Relaxed surfaces of PbSrHg6Ti8O24 (R-3)

Miller indices refer to the conventional cell with roughly a = 11.0 Å, c = 13.4 Å. A slab's termination, or an adsorbate's site, needn't be the most stable one. Unless it was free, the lattice is the bulk crystal's, which may come from another functional.

A (10-11) slab (12 Hg, 48 O, 2 Pb, 2 Sr and 16 Ti atoms), relaxed in r2SCAN with the first 32 atoms held:
80
Lattice="7.7542 0 0 -0.0029 7.7542 0 0 0 30.9084" pbc="T T F"
O 6.161 3.927 13.032
O 0.142 1.494 13.113
O 1.812 3.762 13.296
O 0.028 6.026 13.398
Ti 5.809 1.896 13.47
Ti 1.894 5.768 13.511
Ti 5.802 5.804 13.506
Ti 1.981 1.941 13.556
O 3.987 2.156 13.639
O 5.696 0.03 13.728
O 3.924 5.329 13.865
O 2.336 7.607 13.958
O 6.254 2.338 15.309
O 1.722 2.053 15.422
Hg 3.873 3.874 15.454
Hg 7.75 3.874 15.454
O 6.023 5.695 15.486
Hg 3.871 7.751 15.454
Pb 7.748 7.751 15.454
O 1.491 5.41 15.599
O 5.409 0.142 16.95
O 3.821 2.419 17.043
O 2.05 7.719 17.18
O 3.758 5.592 17.269
Ti 1.944 1.945 17.402
Ti 5.852 1.981 17.397
Ti 5.764 5.808 17.352
Ti 1.937 5.853 17.439
O 7.718 1.722 17.511
O 5.934 3.986 17.613
O 7.603 6.254 17.796
O 1.584 3.822 17.877
Pb 7.405 7.611 7.527
O 6.108 5.73 7.774
Hg 0.098 3.967 7.869
O 1.299 5.612 7.902
O 6.966 2.202 8.216
O 1.587 0.244 9.177
O 3.831 2.213 9.182
O 5.832 0.163 9.272
Ti 5.594 5.845 9.452
O 3.669 5.881 9.496
Ti 5.647 2.006 9.569
Ti 1.834 6.132 9.559
Ti 2.202 1.886 9.803
O 5.767 4.009 9.881
O 1.498 3.557 10.07
O 7.651 6.151 10.18
O 5.688 1.817 11.438
Hg 7.67 3.959 11.498
O 2.509 1.505 11.562
Sr 3.876 4.002 11.585
Hg 3.942 7.692 11.646
Hg 7.657 7.729 11.59
O 2.144 5.941 11.686
O 5.337 6.141 11.678
O 2.32 1.583 19.237
O 5.668 1.756 19.178
Hg 0.016 3.791 19.334
Sr 3.954 3.769 19.26
Hg 0.106 0.122 19.366
Hg 3.94 0.061 19.375
O 5.221 5.985 19.455
O 2.121 6.125 19.456
O 6.231 3.808 20.817
O 0.312 1.629 21.086
O 3.978 1.977 21.128
O 2.172 3.998 21.143
Ti 1.821 5.832 21.221
Ti 6.003 5.815 21.214
O 5.93 7.71 21.235
Ti 6.051 1.831 21.351
Ti 2.16 2.173 21.499
O 0.069 5.927 21.472
O 2.622 7.04 22.265
O 5.044 5.465 22.722
Hg 4.21 0.307 23.14
O 5.683 1.837 23.131
Hg 3.97 3.818 23.229
O 2.481 2.366 23.284

A (10-11) slab (12 Hg, 48 O, 2 Pb, 2 Sr and 16 Ti atoms), relaxed in r2SCAN with the first 32 atoms held:
80
Lattice="7.7542 0 0 -0.0029 7.7542 0 0 0 29.5576" pbc="T T F"
O 2.152 5.935 11.835
O 5.325 6.161 11.774
O 6.159 3.924 13.177
O 0.14 1.491 13.258
O 1.809 3.759 13.441
O 0.025 6.023 13.543
Ti 5.806 1.893 13.615
Ti 1.978 1.938 13.701
Ti 1.891 5.765 13.657
Ti 5.799 5.801 13.651
O 3.984 2.153 13.784
O 5.693 0.027 13.873
O 3.921 5.326 14.01
O 2.333 7.604 14.103
O 6.252 2.335 15.454
O 1.72 2.05 15.567
Hg 3.87 3.871 15.599
Hg 7.747 3.871 15.599
O 6.02 5.692 15.631
Hg 3.868 7.748 15.599
Pb 7.745 7.748 15.599
O 1.488 5.407 15.744
O 5.406 0.139 17.095
O 3.818 2.416 17.189
O 2.047 7.716 17.325
O 3.756 5.589 17.414
Ti 1.941 1.942 17.548
Ti 5.849 1.978 17.542
Ti 5.761 5.805 17.497
Ti 1.934 5.85 17.584
O 7.715 1.72 17.656
O 5.931 3.983 17.758
O 2.467 2.223 7.625
Hg 3.863 3.834 7.609
Hg 3.922 0.663 7.845
Hg 0.005 3.842 7.811
O 5.397 5.258 7.778
O 6.34 2.366 7.852
Pb 7.696 0.194 7.983
O 1.442 5.272 8.018
O 5.552 7.747 9.006
O 2.108 7.703 9.357
Ti 5.55 5.795 9.521
O 3.993 2.287 9.749
O 3.722 5.565 9.736
Ti 1.857 5.881 9.728
O 0.137 1.611 9.785
Ti 5.858 2.184 9.801
Ti 2.032 1.957 9.919
O 7.582 6.306 9.979
O 6.021 3.99 10.11
O 1.65 3.754 10.294
O 5.772 1.721 11.629
O 2.401 1.497 11.698
Hg 3.902 7.726 11.744
Hg 7.648 7.708 11.684
Hg 0.032 3.915 11.751
Sr 3.888 3.941 11.767
O 7.613 6.265 17.965
O 1.571 3.815 18.076
O 2.461 1.616 19.425
O 5.481 1.72 19.354
O 5.39 6.107 19.495
Hg 3.855 7.668 19.519
Sr 3.868 3.909 19.581
O 2.174 5.952 19.602
Hg 7.745 7.67 19.592
Hg 0.057 3.888 19.684
O 0.137 1.574 20.923
O 6.103 3.788 21.032
Ti 5.756 1.846 21.194
Ti 2.031 1.834 21.255
Ti 5.718 5.907 21.345
O 1.925 3.632 21.394
Ti 1.93 5.922 21.44
O 0.103 5.821 21.491
O 4.037 2.031 21.582
O 5.816 7.723 21.643
O 4.014 5.53 21.746
O 2.154 7.679 21.806

A (21-31) slab (18 Hg, 72 O, 3 Pb, 3 Sr and 24 Ti atoms), relaxed in r2SCAN with the first 46 atoms held:
120
Lattice="7.7542 0 0 -0.0088 17.3363 0 0 0 26.0976" pbc="T T F"
O 1.809 9.333 11.168
Hg 3.873 5.199 11.315
Hg 7.75 5.199 11.315
Hg 3.868 13.867 11.315
Pb 7.745 13.867 11.315
O 5.937 1.064 11.461
O 3.815 16.744 11.653
O 1.587 1.035 11.771
O 0.14 7.223 12.019
O 5.328 3.8 12.072
O 2.155 3.626 12.228
Ti 5.806 7.742 12.159
Ti 1.978 7.821 12.216
O 3.984 8.051 12.194
Ti 1.938 16.48 12.186
Ti 5.846 16.51 12.165
O 6.02 12.042 12.263
O 7.712 16.33 12.382
O 1.488 11.838 12.492
O 5.403 14.665 12.588
O 2.047 14.61 12.873
Sr 3.874 1.731 13.049
Hg 7.751 1.731 13.049
Hg 3.87 10.399 13.049
Hg 7.747 10.399 13.049
O 5.693 6.188 13.224
O 2.336 6.133 13.51
O 6.252 8.961 13.606
O 0.028 4.468 13.716
O 1.72 8.756 13.835
Ti 1.894 4.288 13.933
Ti 5.802 4.318 13.912
O 3.756 12.747 13.904
Ti 5.761 12.977 13.881
Ti 1.934 13.056 13.939
O 5.585 17.173 13.87
O 2.412 16.998 14.026
O 7.6 13.575 14.078
O 6.161 2.427 14.327
O 3.924 4.054 14.445
O 1.812 2.398 14.637
Hg 3.871 6.931 14.783
Pb 7.748 6.931 14.783
Hg 3.867 15.6 14.783
Hg 7.744 15.6 14.783
O 5.931 11.465 14.929
O 5.077 13.675 7.266
Pb 0.059 3.261 7.673
O 6.978 5.361 7.912
Hg 3.84 12.158 7.873
O 3.825 6.425 8.113
O 0.249 14.463 8.173
O 3.204 15.779 8.248
O 1.252 7.517 8.402
Ti 6.168 14.347 8.529
O 6.179 1.976 8.721
O 2.499 10.808 8.73
Ti 5.486 5.734 8.786
Ti 2.182 6.041 8.828
O 5.433 10.578 8.756
Ti 1.903 14.787 8.962
O 1.209 1.46 9.084
O 1.817 4.206 9.13
Hg 3.691 0.152 9.341
Hg 7.468 0.021 9.354
O 5.023 4.186 9.45
Hg 7.631 8.494 9.522
Sr 3.88 8.785 9.523
O 6.043 15.877 9.712
O 5.872 13.115 9.784
O 2.382 13.24 9.961
O 0.129 11.363 10.201
O 3.666 2.088 10.283
Ti 5.711 2.573 10.339
O 5.694 6.815 10.282
Ti 5.921 11.169 10.323
Ti 1.802 2.562 10.402
Ti 1.924 11.16 10.437
O 1.521 15.81 10.377
O 7.609 3.24 10.642
O 2.447 6.574 10.575
O 6.258 9.276 10.883
O 3.947 10.999 10.999
O 3.858 9.856 15.18
O 1.488 11.579 15.257
O 0.126 0.302 15.428
O 4.09 1.069 15.516
O 5.378 14.312 15.532
Ti 2.025 0.82 15.623
Ti 5.94 0.955 15.638
Ti 5.91 9.616 15.649
O 7.748 9.31 15.744
O 2.143 14.068 15.688
O 5.909 4.955 15.764
Ti 1.954 9.642 15.817
O 5.426 7.672 16.02
O 2.11 7.658 16.278
O 1.354 4.964 16.419
Hg 3.605 3.484 16.558
Hg 0.019 12.233 16.613
Sr 3.946 11.959 16.744
Hg 7.712 3.53 16.844
O 2.249 16.655 16.813
O 6.261 2.127 17.009
Ti 5.423 6.129 17.119
O 5.626 16.655 17.148
Ti 1.978 14.945 17.261
O 2.488 1.859 17.428
O 5.923 9.929 17.445
O 2.232 10.254 17.39
Ti 5.597 14.675 17.351
Ti 1.965 6.448 17.575
O 0.265 14.817 17.636
O 6.14 12.955 17.662
O 3.7 5.794 17.841
Hg 4.083 0.513 17.949
O 3.84 14.44 17.898
O 6.755 6.173 18.143
Hg 7.457 8.732 18.285
O 1.249 7.486 18.834

A (10-10) slab (24 Hg, 96 O, 4 Pb, 4 Sr and 32 Ti atoms), relaxed in r2SCAN with the first 51 atoms held:
160
Lattice="10.9682 0 0 0 13.4256 0 0 0 28.113" pbc="T T F"
O 9.976 13.378 11.952
O 7.243 0.404 12.158
O 9.725 6.64 12.218
O 6.863 6.976 12.331
O 4.189 6.449 12.379
O 1.477 6.64 12.623
O 4.529 13.022 12.622
O 2.714 4.071 12.742
O 1.582 13.378 12.973
Ti 0 1.102 13.206
Ti 5.514 1.171 13.193
Pb 0 4.475 13.206
Hg 5.484 4.475 13.206
Ti 0 7.848 13.206
Ti 5.455 7.779 13.219
O 2.674 10.925 13.158
Sr 0 11.188 13.206
Hg 5.484 11.188 13.206
O 8.294 11.451 13.254
O 9.387 8.998 13.438
O 8.254 4.879 13.669
O 9.491 2.311 13.789
O 6.439 9.355 13.79
O 6.779 2.501 14.032
O 4.106 1.974 14.081
O 1.243 2.311 14.193
O 3.726 8.546 14.254
O 0.992 8.998 14.459
O 10.379 13.378 14.692
Hg 2.742 0 14.789
Hg 8.226 0 14.789
Ti 2.746 3.304 14.757
Ti 8.252 3.304 14.808
O 10.735 6.64 14.776
Hg 2.742 6.713 14.789
Hg 8.226 6.713 14.789
O 5.718 6.786 14.801
Ti 2.738 10.121 14.821
Ti 8.2 10.121 14.77
O 6.074 0.048 14.886
O 4.492 4.427 15.119
O 1.758 4.879 15.324
O 4.241 11.115 15.385
O 9.673 10.925 15.545
O 1.378 11.451 15.497
O 10.013 4.071 15.788
O 6.961 11.115 15.789
O 8.198 8.546 15.908
O 7.066 4.427 16.14
O 8.158 1.974 16.324
Ti 0.029 5.646 16.359
O 7.969 7.401 7.419
O 2.717 6.604 7.499
O 3.555 13.167 7.894
Hg 2.249 4.732 8.141
Hg 2.62 11.381 8.191
Hg 8.173 10.952 8.334
O 1 0.275 8.382
Hg 8.095 4.517 8.407
O 10.199 10.914 8.416
O 6.148 10.989 8.476
O 6.065 4.531 8.647
O 10.127 4.541 8.606
Ti 2.849 8.031 8.618
Ti 2.584 1.071 8.739
Ti 8.272 1.157 8.664
O 1.722 9.587 8.697
O 1.518 2.92 8.837
O 4.496 8.752 8.845
O 4.166 2.226 8.979
Ti 8.4 7.818 8.956
O 9.684 2.046 9.138
O 6.887 2.04 9.211
O 10.191 8.428 9.371
O 8.244 13.108 9.627
Ti 5.26 3.416 9.888
Ti 10.902 3.453 9.887
O 7.086 8.841 9.871
Ti 5.454 10.087 9.914
Ti 10.946 10.175 9.901
Pb 5.381 0.064 10
O 8.102 6.333 10.031
Hg 10.929 0.04 10.109
Sr 5.498 6.647 10.084
Hg 0.079 6.691 10.071
O 2.717 7.078 10.134
O 3.913 4.614 10.335
O 2.829 0.395 10.52
O 4.035 11.275 10.503
O 0.984 4.913 10.647
O 1.327 11.434 10.797
O 9.602 10.896 10.954
O 6.742 11.247 11.057
O 9.231 4.021 11.167
O 6.527 4.486 11.363
O 5.214 2.086 11.541
O 0.296 2.294 11.537
Hg 2.708 2.248 11.649
Ti 2.744 5.6 11.616
O 4.914 8.904 11.584
Ti 2.774 12.163 11.644
Ti 8.203 12.216 11.585
Hg 8.181 2.244 11.657
Ti 8.19 5.543 11.743
Hg 2.755 8.927 11.697
O 0.589 8.995 11.72
Hg 8.151 8.978 11.733
Sr 5.531 2.229 16.286
Hg 10.834 2.182 16.299
Hg 10.898 8.846 16.282
Pb 5.377 8.889 16.29
Ti 10.871 12.245 16.314
Ti 5.598 5.591 16.375
Ti 5.554 12.405 16.398
O 2.852 2.541 16.461
O 3.937 0.1 16.608
O 2.805 9.323 16.825
O 0.944 0.421 16.927
O 3.996 6.739 17.012
O 1.163 6.938 17.219
O 9.208 12.956 17.253
O 9.465 6.177 17.427
O 6.656 6.747 17.504
O 6.492 0.118 17.558
Ti 2.496 0.912 17.85
O 4.987 4.213 17.856
O 0.594 4.448 17.942
Hg 2.812 4.486 17.932
Hg 2.761 11.082 17.937
O 5.248 11.076 17.885
Hg 8.235 11.238 18.014
O 0.213 11.391 18.023
Ti 8.191 1.011 18.137
Hg 8.414 4.439 18.083
Ti 2.685 7.63 18.144
Ti 8.194 7.665 18.18
O 9.888 8.796 18.177
O 9.85 2.033 18.601
O 7.323 9.489 18.746
O 7.271 2.819 18.817
O 2.68 12.895 18.917
O 1.854 2.102 19.09
Ti 0.056 9.914 19.138
Ti 0.266 3.099 19.211
O 4.574 8.553 19.307
O 1.494 8.824 19.294
Ti 5.645 10.103 19.326
Ti 5.625 3.415 19.407
O 2.608 6.349 19.383
O 4.788 1.815 19.6
O 8.32 0.038 19.653
Sr 0.043 6.391 19.673
O 8.447 7.006 19.71
Hg 5.175 6.673 19.956
Pb 10.462 12.945 20.091
Hg 5.24 13.313 20.068
O 10.868 4.107 20.539
O 10.335 10.729 20.537
O 5.616 4.795 20.563
O 5.573 11.38 20.582

A (02-21) slab (18 Hg, 72 O, 3 Pb, 3 Sr and 24 Ti atoms), relaxed in r2SCAN with the first 53 atoms held:
120
Lattice="10.964 0 0 -5.4779 9.4975 0 0 0 28.8191" pbc="T T F"
O 1.43 4.071 12.076
O -2.674 6.172 12.113
O -4.416 8.204 12.177
O 3.946 8.892 12.164
O 0.241 1.453 12.295
Hg 2.739 1.585 12.285
Hg 8.221 1.585 12.285
O 5.237 1.716 12.276
Pb 0 6.333 12.285
Hg 5.482 6.333 12.285
O 7.018 3.775 12.406
O 4.416 4.463 12.393
O 2.674 6.494 12.457
O -1.43 8.595 12.494
O -1.161 3.87 12.857
Ti 5.447 0.024 13.357
Ti 10.9 0.003 13.399
Ti 2.754 4.743 13.41
Ti 8.187 4.801 13.405
O 2.834 2.87 14.013
O 7.133 1.067 14.072
O 6.616 5.599 14.391
O 0.598 8.019 14.417
O 1.549 0.208 14.463
Hg -0.002 3.168 14.524
Sr 5.48 3.168 14.524
O 1.197 5.372 14.488
Hg -2.741 7.917 14.524
Hg 2.741 7.917 14.524
O 9.763 0.963 14.56
O -1.553 6.127 14.585
O 4.884 7.814 14.631
O 4.344 0.736 14.657
O 8.126 3.466 15.035
O 3.827 5.269 14.975
Ti 2.773 1.535 15.643
Ti 8.206 1.593 15.638
Ti 0.06 6.333 15.649
Ti 5.513 6.311 15.691
O 1.157 2.466 16.191
O 3.941 2.561 16.642
O -4.052 7.238 16.553
O 2.808 9.339 16.59
O 6.543 1.873 16.655
Hg 5.478 0.002 16.763
Pb 10.96 0.002 16.763
O 5.723 4.62 16.772
Hg 2.739 4.751 16.763
Hg 8.221 4.751 16.763
O -0.245 4.883 16.753
O 2.67 0.163 16.935
O 1.536 6.942 16.884
O -1.066 7.63 16.87
O 1.626 7.573 6.992
Hg 3.581 7.778 7.31
Pb 5.349 2.907 7.351
O 0.99 4.781 7.367
Hg -0.09 3.139 7.64
O 7.409 2.455 7.722
Hg -2.312 8.438 7.725
O 5.02 5.171 7.843
O 5.522 7.887 7.842
O 2.071 0.704 7.868
O 9.895 1.453 8.037
Ti 0.72 6.44 8.046
O -1.024 6.913 8.013
O 4.599 0.88 8.623
Ti 8.311 1.552 9.017
Ti 5.659 6.355 8.958
Ti 2.874 1.523 9.265
O 2.805 9.258 9.559
O -3.574 7.33 9.705
Sr 0.035 0.035 9.77
O 3.982 3.124 9.85
Hg 2.79 4.819 9.828
O 1.653 6.563 9.755
O 1.25 2.418 9.875
Hg -2.591 4.723 9.952
O 6.336 4.864 10.11
Hg 0.182 9.447 10.063
O 6.747 2.188 10.184
O -0.575 4.602 10.159
O 4.381 7.016 10.17
O 2.653 0.259 10.59
O 9.372 2.142 10.557
Ti 5.647 3.208 11.133
Ti 2.854 7.862 11.085
Ti 0.07 3.159 11.17
Ti -2.902 7.866 11.3
O 1.143 8.666 11.699
O 9.511 2.205 16.975
O 4.304 7.136 17.412
Ti 5.438 3.102 17.858
Ti -0.118 3.244 17.855
Ti -2.662 8.032 17.869
Ti 2.609 7.934 17.955
O -2.614 6.117 18.413
O 1.557 4.183 18.535
O 4.964 1.474 18.839
O 4.324 4.068 19.028
Hg 8.188 1.626 19.128
O 0.531 1.743 19.059
O 7.05 3.314 19.051
O -1.202 3.882 19.051
Hg 5.374 6.412 19.055
O -4.262 8.613 19.079
O 1.215 8.722 19.103
Sr -0.117 6.27 19.163
O 3.945 9.425 19.332
O -1.601 8.405 19.405
O 2.623 6.49 19.5
Ti 0.173 0.272 19.846
Ti 2.821 4.706 19.774
Ti 5.197 0.082 19.861
Ti 8.039 5.01 19.955
O 6.497 5.758 20.581
O -1.704 5.532 20.995
O 2.715 3.959 21.435
Hg 3.925 2.378 21.531
O 5.083 0.761 21.56

A (11-20) slab (24 Hg, 96 O, 4 Pb, 4 Sr and 32 Ti atoms), relaxed in r2SCAN with the first 64 atoms held:
160
Lattice="13.4256 0 0 4.4752 12.665 0 0 0 26.7063" pbc="T T F"
O 6.976 0.048 11.955
O 0.404 0.464 11.995
Hg 2.238 1.583 12.024
Ti 5.646 1.564 12.049
Hg 8.95 1.583 12.024
Ti 12.255 1.602 11.998
Ti 3.304 4.717 12.02
Hg 6.713 4.749 12.024
Hg 13.426 4.749 12.024
Ti 10.121 4.781 12.027
O 2.501 6.381 11.955
O 9.355 6.796 11.995
Hg 4.475 7.916 12.024
Ti 7.779 7.935 11.998
Hg 11.188 7.916 12.024
Ti 14.597 7.896 12.049
Ti 12.255 11.05 12.02
Ti 5.646 11.114 12.027
Hg 8.95 11.082 12.024
Hg 15.663 11.082 12.024
O 4.071 2.703 12.052
O 10.925 3.118 12.092
O 13.022 9.035 12.052
O 6.449 9.451 12.092
O 4.879 5.285 13.007
O 13.83 11.617 13.007
O 13.378 2.934 13.184
O 8.902 9.266 13.184
O 6.64 2.583 13.289
O 15.59 8.916 13.289
O 11.451 5.458 13.387
O 6.976 11.79 13.387
O 11.451 0.827 13.47
O 2.311 4.154 13.522
O 6.976 7.159 13.47
O 11.261 10.486 13.522
O 4.879 0.584 13.81
O 8.998 4.42 13.774
O 13.83 6.917 13.81
O 4.523 10.752 13.774
O 8.998 1.68 14.176
O 4.523 8.013 14.176
O 2.311 1.596 14.532
O 11.261 7.928 14.532
Ti 5.646 6.32 14.736
Ti 14.597 12.652 14.736
Hg 0 0 14.766
Ti 3.304 0.013 14.795
Hg 6.713 0 14.766
Pb 4.475 3.166 14.766
Ti 7.848 3.166 14.766
Sr 11.188 3.166 14.766
Ti 14.528 3.166 14.766
Hg 2.238 6.332 14.766
Hg 8.95 6.332 14.766
Ti 12.255 6.345 14.795
Ti 3.373 9.499 14.766
Sr 6.713 9.499 14.766
Ti 10.052 9.499 14.766
Pb 13.426 9.499 14.766
O 6.64 4.737 14.999
O 15.59 11.069 14.999
O 13.378 4.652 15.355
O 8.902 10.985 15.355
O 12.51 2.099 7.82
O 4.407 6.001 7.821
O 9.3 0.013 7.853
Sr 15.35 6.192 7.945
O 15.939 8.52 7.875
O 6.65 2.095 7.992
Hg 10.665 2.851 8.031
O 8.959 3.816 8.245
O 1.75 3.673 8.263
O 3.469 0.957 8.414
O 13.338 7.631 8.423
O 4.882 10.031 8.443
O 12.834 5.069 8.476
O 9.333 10.989 8.548
Ti 13.52 3.331 8.781
O 10.799 7.878 9.033
Sr 11.387 12.64 8.984
Hg 3.791 2.905 9.052
Ti 7.443 3.055 9.14
O 6.547 4.75 9.15
O 15.816 11.122 9.072
Pb 17.768 12.331 9.142
Ti 16.655 9.297 9.176
Hg 13.458 9.486 9.17
Pb 8.714 5.931 9.299
Ti 5.097 5.983 9.344
Hg 6.523 9.253 9.28
Ti 12.246 6.493 9.424
Ti 9.959 9.429 9.432
Ti 8.121 12.196 9.394
Ti 14.472 12.542 9.377
O 4.335 7.701 9.934
O 8.795 1.428 9.952
O 3.858 4.726 10.179
O 8.393 8.951 10.218
O 13.267 11.283 10.219
O 6.636 11.669 10.38
O 13.423 2.789 10.495
O 10.943 5.443 10.461
O 11.441 0.726 10.591
O 6.318 2.329 10.612
O 15.344 8.744 10.638
O 6.818 6.97 10.729
O 10.942 10.234 10.684
O 4.634 0.149 10.801
O 13.385 6.569 10.938
O 8.522 4.336 11.056
O 4.1 10.67 11.107
O 13.393 1.948 15.577
O 4.084 5.72 15.687
O 8.936 8.288 15.691
O 13.034 12.128 15.857
O 6.611 2.08 16
O 6.414 11.895 16.042
O 10.972 5.661 16.08
O 6.441 7.235 16.09
O 10.932 0.89 16.155
O 8.798 3.484 16.346
O 2.339 3.583 16.273
O 15.944 8.225 16.308
O 4.376 9.927 16.259
O 11.21 10.201 16.311
O 4.135 0.977 16.511
O 13.284 7.319 16.502
Ti 5.515 1.611 17.325
Ti 12.01 11.458 17.33
Hg 12.976 3.807 17.407
O 6.618 9.568 17.411
Ti 5.599 11.041 17.409
Ti 14.758 7.38 17.473
Hg 4.36 7.716 17.463
Hg 8.922 10.407 17.489
Ti 3.073 4.218 17.726
Hg 6.699 4.747 17.702
Hg 9.269 2.182 17.803
O 5.013 3.5 17.812
Ti 10.297 5.645 17.798
O 8.354 5.999 17.846
Ti 7.409 7.787 17.789
Ti 11.706 0.657 17.889
O 6.389 0.094 17.988
O 2.184 5.818 17.983
O 17.049 11.678 18.128
O 10.868 4.078 18.337
O 12.847 1.893 18.41
Hg 15.754 10.183 18.511
O 12.713 10.501 18.638
O 5.942 7.221 18.728
Hg 11.9 8.636 18.735
O 8.698 8.706 18.686
O 10.165 0.69 18.846
O 11.195 6.804 18.821
O 6.275 11.953 18.842
Hg 1.967 1.249 18.875
O 14.699 8.539 18.885
O 2.369 3.199 18.99
